Relaxed crystal structures

CsTiCl3 (C2/m), relaxed in r2SCAN+U:
{"group": "C2/m", "cell": {"a": 12.781, "b": 7.312, "c": 12.467, "beta": 90.24}, "sites": [["Cs", "4i", 0.3331, 0, 0.1229], ["Cs", "4i", 0.3335, 0, 0.6269], ["Ti", "2a", 0, 0, 0], ["Ti", "2c", 0, 0, 0.5], ["Ti", "4i", 0.0005, 0, 0.2522], ["Cl", "4i", 0.1586, 0, 0.8746], ["Cl", "4i", 0.1599, 0, 0.3769], ["Cl", "8j", 0.0785, 0.2406, 0.6248], ["Cl", "8j", 0.0788, 0.2402, 0.1276]]}

K2TiCl4 (Pbam), relaxed in r2SCAN+U:
{"group": "Pbam", "cell": {"a": 7.61, "b": 12.406, "c": 4.105}, "sites": [["K", "4h", 0.0766, 0.3227, 0.5], ["Ti", "2a", 0, 0, 0], ["Cl", "4h", 0.2086, 0.0493, 0.5], ["Cl", "4g", 0.3732, 0.3113, 0]]}

Cs4Ti3Cl10 (Cmce), relaxed in r2SCAN+U:
{"group": "Cmce", "cell": {"a": 7.392, "b": 17.065, "c": 16.72}, "sites": [["Cs", "8f", 0, 0.2395, 0.1152], ["Cs", "8f", 0, 0.5282, 0.1385], ["Ti", "4a", 0, 0, 0], ["Ti", "8f", 0, 0.8757, 0.1435], ["Cl", "8e", 0.25, 0.3765, 0.25], ["Cl", "8f", 0, 0.0298, 0.1505], ["Cl", "16g", 0.2667, 0.3927, 0.0295], ["Cl", "8f", 0, 0.7305, 0.1385]]}

Cs2TiCl4 (Pnma), relaxed in r2SCAN+U:
{"group": "Pnma", "cell": {"a": 9.932, "b": 7.496, "c": 13.622}, "sites": [["Cs", "4c", 0.1244, 0.25, 0.0766], ["Cs", "4c", 0.9861, 0.25, 0.6823], ["Ti", "4c", 0.2161, 0.25, 0.4281], ["Cl", "4c", 0.9717, 0.25, 0.4172], ["Cl", "4c", 0.3193, 0.25, 0.5907], ["Cl", "8d", 0.3182, 0.9938, 0.3502]]}

Rb2TiCl4 (C2/c), relaxed in r2SCAN+U:
{"group": "C2/c", "cell": {"a": 13.359, "b": 12.568, "c": 15.31, "beta": 101.92}, "sites": [["Rb", "4e", 0, 0.5005, 0.25], ["Rb", "4e", 0, 0.1364, 0.25], ["Rb", "8f", 0.8888, 0.3162, 0.9619], ["Rb", "8f", 0.2912, 0.3372, 0.1433], ["Ti", "4a", 0, 0, 0], ["Ti", "8f", 0.2295, 0.0006, 0.1142], ["Cl", "8f", 0.1074, 0.1611, 0.0626], ["Cl", "8f", 0.0658, 0.9098, 0.1527], ["Cl", "8f", 0.1594, 0.9275, 0.9555], ["Cl", "8f", 0.3306, 0.8311, 0.1629], ["Cl", "8f", 0.2799, 0.081, 0.2662], ["Cl", "8f", 0.3775, 0.0832, 0.056]]}

K2TiCl4 (C2/c), relaxed in r2SCAN+U:
{"group": "C2/c", "cell": {"a": 13.089, "b": 12.062, "c": 15.296, "beta": 103.66}, "sites": [["K", "4e", 0, 0.5034, 0.25], ["K", "4e", 0, 0.13, 0.25], ["K", "8f", 0.8893, 0.3139, 0.9623], ["K", "8f", 0.2938, 0.3364, 0.1376], ["Ti", "4a", 0, 0, 0], ["Ti", "8f", 0.2326, -0.0008, 0.1214], ["Cl", "8f", 0.1043, 0.1663, 0.0789], ["Cl", "8f", 0.0655, 0.899, 0.1523], ["Cl", "8f", 0.1645, 0.9315, 0.959], ["Cl", "8f", 0.3432, 0.8271, 0.1582], ["Cl", "8f", 0.2873, 0.0673, 0.2798], ["Cl", "8f", 0.3786, 0.1035, 0.0692]]}

K4Ti3Cl10 (P21/c), relaxed in r2SCAN+U:
{"group": "P2_1/c", "cell": {"a": 8.958, "b": 16.286, "c": 6.996, "beta": 114.15}, "sites": [["K", "4e", 0.4706, 0.092, 0.2536], ["K", "4e", 0.0691, 0.1395, 0.5491], ["Ti", "2a", 0, 0, 0], ["Ti", "4e", 0.7478, 0.1463, 0.9025], ["Cl", "4e", 0.0701, 0.1549, 0.0739], ["Cl", "4e", 0.7765, 0.0155, 0.1262], ["Cl", "4e", 0.794, 0.0462, 0.6446], ["Cl", "4e", 0.4472, 0.1298, 0.7075], ["Cl", "4e", 0.7361, 0.2174, 0.2227]]}
